Relaxed structures: P42/nmc ZrO2(001) on F-43m ScNiSb(110)

6 cells of ZrO2(001) on 3 of ScNiSb(110), with [100] along [1-1-2]; the film is strained by +3.3% and −2.6% in the plane and +0.2% along its normal. The learned potential PET-MAD placed the film on the substrate, for up to three pairs of terminations. DFT then relaxed up to 6 Å on each side of the interface, with the rest of the substrate held and the rest of the film rigid, and the same atoms of each slab alone.

The interface (33 Ni, 84 O, 33 Sb, 33 Sc and 42 Zr atoms), relaxed in r2SCAN+rVV10:
225
Lattice="4.2891 6.0657 0 -8.5783 6.0657 0 0 0 56" pbc="T T F"
Sb 0 3.015 7.495
Sb -4.289 9.081 7.495
Sb 0 9.081 7.495
Sc -4.288 6.031 7.697
Sc 0.001 6.031 7.697
Sc -4.288 12.096 7.697
Ni -2.145 4.454 7.797
Ni 2.144 4.454 7.797
Ni -2.145 10.52 7.797
Sc -2.142 3.027 9.747
Sc -6.431 9.093 9.747
Sc -2.142 9.093 9.747
Ni 0 1.508 9.792
Sb -6.434 6.076 9.777
Sb -2.145 6.076 9.777
Sb 2.144 6.076 9.777
Ni -4.289 7.574 9.792
Ni 0 7.574 9.792
Sc 0.002 0.001 11.912
Sb -4.29 3.034 11.91
Sb -0.001 3.034 11.91
Ni -2.145 4.547 11.912
Ni 2.144 4.547 11.912
Sc -4.287 6.067 11.912
Sc 0.002 6.067 11.912
Sb -4.29 9.1 11.91
Ni -2.145 10.612 11.912
Ni 0 1.516 14.038
Sc -2.145 3.033 14.038
Sc 2.145 3.033 14.038
Sb -6.434 6.066 14.038
Sb -2.145 6.066 14.038
Sb 2.145 6.066 14.038
Ni -4.289 7.582 14.038
Ni 0 7.582 14.038
Sc -2.145 9.099 14.038
Sc 0 0 16.182
Sb -4.289 3.033 16.182
Sb 0 3.033 16.182
Ni -6.434 4.549 16.182
Ni -2.145 4.549 16.182
Ni 2.145 4.549 16.182
Sc -4.289 6.066 16.182
Sc 0 6.066 16.182
Sb -4.289 9.099 16.182
Ni 0 1.516 18.327
Sc -2.145 3.033 18.327
Sc 2.145 3.033 18.327
Sb -6.434 6.066 18.327
Sb -2.145 6.066 18.327
Sb 2.145 6.066 18.327
Ni -4.289 7.582 18.327
Ni 0 7.582 18.327
Sc -2.145 9.099 18.327
Sc 0 0 20.472
Sb -4.289 3.033 20.472
Sb 0 3.033 20.472
Ni -6.434 4.549 20.472
Ni -2.145 4.549 20.472
Ni 2.145 4.549 20.472
Sc -4.289 6.066 20.472
Sc 0 6.066 20.472
Sb -4.289 9.099 20.472
Ni 0 1.516 22.616
Sc -2.145 3.033 22.616
Sc 2.145 3.033 22.616
Sb -6.434 6.066 22.616
Sb -2.145 6.066 22.616
Sb 2.145 6.066 22.616
Ni -4.289 7.582 22.616
Ni 0 7.582 22.616
Sc -2.145 9.099 22.616
Sb 0.021 3.028 24.74
Ni -2.152 4.551 24.749
Sc 0.002 6.04 24.745
Sb -0.022 9.087 24.731
Ni 2.162 4.544 24.778
Ni -6.428 4.557 24.759
Sc -8.57 6.061 24.753
Sc -4.282 6.07 24.783
Sb -4.285 9.095 24.764
Ni 0.02 1.498 26.811
Sc -2.156 2.996 26.809
Ni -0.027 7.522 26.795
Sb -2.138 6.035 26.927
Sb -6.403 6.087 26.919
Sb 2.155 6.069 26.929
Sc -6.369 9.12 26.932
Sc -2.198 9.123 26.897
Ni -4.258 7.574 26.964
Sb 0.001 3.065 28.845
Sb -0.05 9.078 28.808
Ni -2.175 4.4 29.033
Ni -6.411 4.601 29.039
Sc -0.012 6.082 29.043
Sc 0.044 0.13 29.057
Ni 2.137 4.665 29.161
Sc -4.117 6.063 29.151
Sb -4.271 9.24 29.24
O -5.684 5.758 30.604
O -3.169 6.725 30.841
O -0.292 6.562 30.944
O 0.218 0.488 31.045
O -2.667 3.836 30.966
O 1.526 4.301 30.989
Zr -2.618 10.508 31.63
Zr 0.385 8.377 31.666
Zr 0.549 2.573 31.761
Zr -1.796 5.423 31.776
Zr 2.787 5.554 31.856
Zr -4.736 6.916 32.095
O 1.918 7.243 32.467
O -1.286 9.285 32.452
O -6.236 8.273 32.575
O -0.592 3.938 32.84
O -4.195 10.79 32.959
O -3.417 5.705 33.157
O -6.006 5.61 33.36
O -0.097 1.432 33.537
O -0.945 6.518 33.512
O -3.861 8.246 33.484
O -3.302 3.149 33.563
O 1.936 4.644 33.602
Zr -5.409 9.283 34.426
Zr -1.827 2.126 34.451
Zr -4.688 4.233 34.469
Zr 0.221 5.144 34.533
Zr -7.619 6.159 34.59
Zr -2.582 7.143 34.623
O 1.366 6.734 35.432
O -6.464 7.744 35.418
O -1.512 8.778 35.405
O -0.834 3.655 35.505
O -3.687 5.69 35.611
O -4.388 10.728 35.553
O -6.194 5.204 36.042
O -0.409 1.107 36.079
O -3.334 3.187 36.103
O 1.653 4.183 36.092
O -1.154 6.186 36.086
O -3.982 8.206 36.091
Zr 0.627 2.655 37.065
Zr -2.232 4.677 37.065
Zr 2.772 5.688 37.065
Zr -5.092 6.699 37.065
Zr -0.088 7.71 37.065
Zr -2.947 9.732 37.065
O -0.801 3.669 38.137
O -3.66 5.691 38.137
O 1.344 6.702 38.137
O -6.52 7.713 38.137
O -1.516 8.724 38.137
O -4.375 10.746 38.137
O -0.442 1.142 38.646
O -3.302 3.164 38.646
O 1.702 4.175 38.646
O -6.161 5.186 38.646
O -1.157 6.197 38.646
O -4.017 8.219 38.646
Zr -1.876 2.149 39.717
Zr -4.735 4.171 39.717
Zr 0.269 5.182 39.717
Zr -7.595 6.193 39.717
Zr -2.591 7.204 39.717
Zr -5.45 9.226 39.717
O -0.802 3.666 40.719
O -3.662 5.688 40.719
O 1.342 6.699 40.719
O -6.521 7.71 40.719
O -1.517 8.72 40.719
O -4.377 10.742 40.719
O -0.445 1.139 41.276
O -3.305 3.161 41.276
O 1.699 4.172 41.276
O -6.164 5.183 41.276
O -1.16 6.194 41.276
O -4.02 8.216 41.276
Zr 0.627 2.655 42.278
Zr -2.232 4.677 42.278
Zr 2.772 5.688 42.278
Zr -5.092 6.699 42.278
Zr -0.088 7.71 42.278
Zr -2.947 9.732 42.278
O -0.792 3.683 43.318
O -3.651 5.705 43.318
O 1.353 6.716 43.318
O -6.511 7.727 43.318
O -1.507 8.738 43.318
O -4.366 10.759 43.318
O -0.436 1.147 43.915
O -3.296 3.169 43.915
O 1.708 4.18 43.915
O -6.155 5.191 43.915
O -1.151 6.202 43.915
O -4.011 8.224 43.915
Zr -1.887 2.134 44.956
Zr -4.746 4.156 44.956
Zr 0.258 5.167 44.956
Zr -7.605 6.178 44.956
Zr -2.602 7.189 44.956
Zr -5.461 9.211 44.956
O -0.801 3.646 45.878
O -3.66 5.668 45.878
O 1.343 6.679 45.878
O -6.52 7.69 45.878
O -1.516 8.701 45.878
O -4.375 10.723 45.878
O -0.441 1.116 46.638
O -3.3 3.138 46.638
O 1.704 4.149 46.638
O -6.16 5.16 46.638
O -1.156 6.171 46.638
O -4.015 8.193 46.638
Zr 0.63 2.633 47.523
Zr -2.229 4.655 47.523
Zr 2.775 5.666 47.523
Zr -5.088 6.677 47.523
Zr -0.084 7.688 47.523
Zr -2.944 9.71 47.523
O -0.8 3.646 48.513
O -3.659 5.668 48.513
O 1.345 6.679 48.513
O -6.519 7.69 48.513
O -1.515 8.701 48.513
O -4.374 10.723 48.513

The strained slab of P42/nmc ZrO2(001) alone (84 O and 42 Zr atoms), relaxed in r2SCAN+rVV10:
126
Lattice="4.2891 6.0657 0 -8.5783 6.0657 0 0 0 30.72" pbc="T T F"
O -2.46 3.918 6.531
O -5.666 6.178 6.531
O -0.316 6.952 6.531
O -3.521 9.211 6.531
O -0.379 1.167 6.611
O 1.764 4.201 6.611
Zr -1.442 5.535 7.375
Zr -4.48 7.677 7.374
Zr 0.701 8.568 7.374
Zr -2.336 10.71 7.374
Zr 0.666 2.641 7.49
Zr 2.811 5.674 7.49
O -3.137 6.356 8.136
O -0.993 9.39 8.136
O -0.365 4.142 8.424
O 1.78 7.176 8.423
O -6.152 8.236 8.419
O -4.008 11.267 8.42
O -3.018 3.453 9.234
O -5.917 5.502 9.233
O -0.873 6.486 9.234
O -3.772 8.534 9.233
O -0.026 1.659 9.308
O 2.118 4.693 9.308
Zr -1.81 2.141 10.231
Zr -4.696 4.155 10.17
Zr 0.335 5.173 10.231
Zr -7.557 6.204 10.23
Zr -2.551 7.187 10.17
Zr -5.412 9.237 10.229
O -3.607 5.693 11.088
O -1.463 8.725 11.088
O -0.75 3.694 11.193
O 1.394 6.727 11.193
O -6.444 7.72 11.191
O -4.299 10.753 11.191
O -0.404 1.123 11.777
O -3.275 3.166 11.778
O 1.74 4.156 11.777
O -6.1 5.164 11.778
O -1.13 6.199 11.778
O -3.956 8.197 11.778
Zr 0.672 2.646 12.752
Zr -2.188 4.668 12.752
Zr 2.816 5.679 12.752
Zr -5.047 6.689 12.752
Zr -0.043 7.7 12.752
Zr -2.903 9.722 12.752
O -0.756 3.66 13.824
O -3.615 5.682 13.824
O 1.389 6.693 13.824
O -6.475 7.704 13.824
O -1.471 8.714 13.824
O -4.33 10.736 13.824
O -0.398 1.133 14.333
O -3.257 3.154 14.333
O 1.747 4.165 14.333
O -6.117 5.176 14.333
O -1.113 6.187 14.333
O -3.972 8.209 14.333
Zr -1.831 2.14 15.404
Zr -4.691 4.162 15.404
Zr 0.313 5.173 15.404
Zr -7.55 6.184 15.404
Zr -2.546 7.194 15.404
Zr -5.406 9.216 15.404
O -0.758 3.656 16.406
O -3.617 5.678 16.406
O 1.387 6.689 16.406
O -6.476 7.7 16.406
O -1.472 8.711 16.406
O -4.332 10.733 16.406
O -0.401 1.13 16.963
O -3.26 3.152 16.963
O 1.744 4.163 16.963
O -6.12 5.174 16.963
O -1.115 6.184 16.963
O -3.975 8.207 16.963
Zr 0.672 2.646 17.965
Zr -2.188 4.668 17.965
Zr 2.816 5.679 17.965
Zr -5.047 6.689 17.965
Zr -0.043 7.7 17.965
Zr -2.903 9.722 17.965
O -0.747 3.673 19.005
O -3.607 5.695 19.005
O 1.397 6.706 19.005
O -6.466 7.717 19.005
O -1.462 8.728 19.005
O -4.321 10.75 19.005
O -0.392 1.138 19.602
O -3.251 3.16 19.602
O 1.753 4.17 19.602
O -6.111 5.181 19.602
O -1.107 6.192 19.602
O -3.966 8.214 19.602
Zr -1.842 2.124 20.642
Zr -4.701 4.146 20.642
Zr 0.303 5.157 20.642
Zr -7.561 6.168 20.642
Zr -2.557 7.179 20.642
Zr -5.416 9.201 20.642
O -0.756 3.636 21.565
O -3.616 5.658 21.565
O 1.388 6.669 21.565
O -6.475 7.68 21.565
O -1.471 8.691 21.565
O -4.331 10.713 21.565
O -0.396 1.106 22.325
O -3.256 3.128 22.325
O 1.748 4.139 22.325
O -6.115 5.15 22.325
O -1.111 6.161 22.325
O -3.97 8.183 22.325
Zr 0.675 2.623 23.21
Zr -2.184 4.645 23.21
Zr 2.82 5.656 23.21
Zr -5.044 6.667 23.21
Zr -0.04 7.678 23.21
Zr -2.899 9.7 23.21
O -0.755 3.636 24.2
O -3.615 5.658 24.2
O 1.389 6.669 24.2
O -6.474 7.68 24.2
O -1.47 8.691 24.2
O -4.329 10.713 24.2
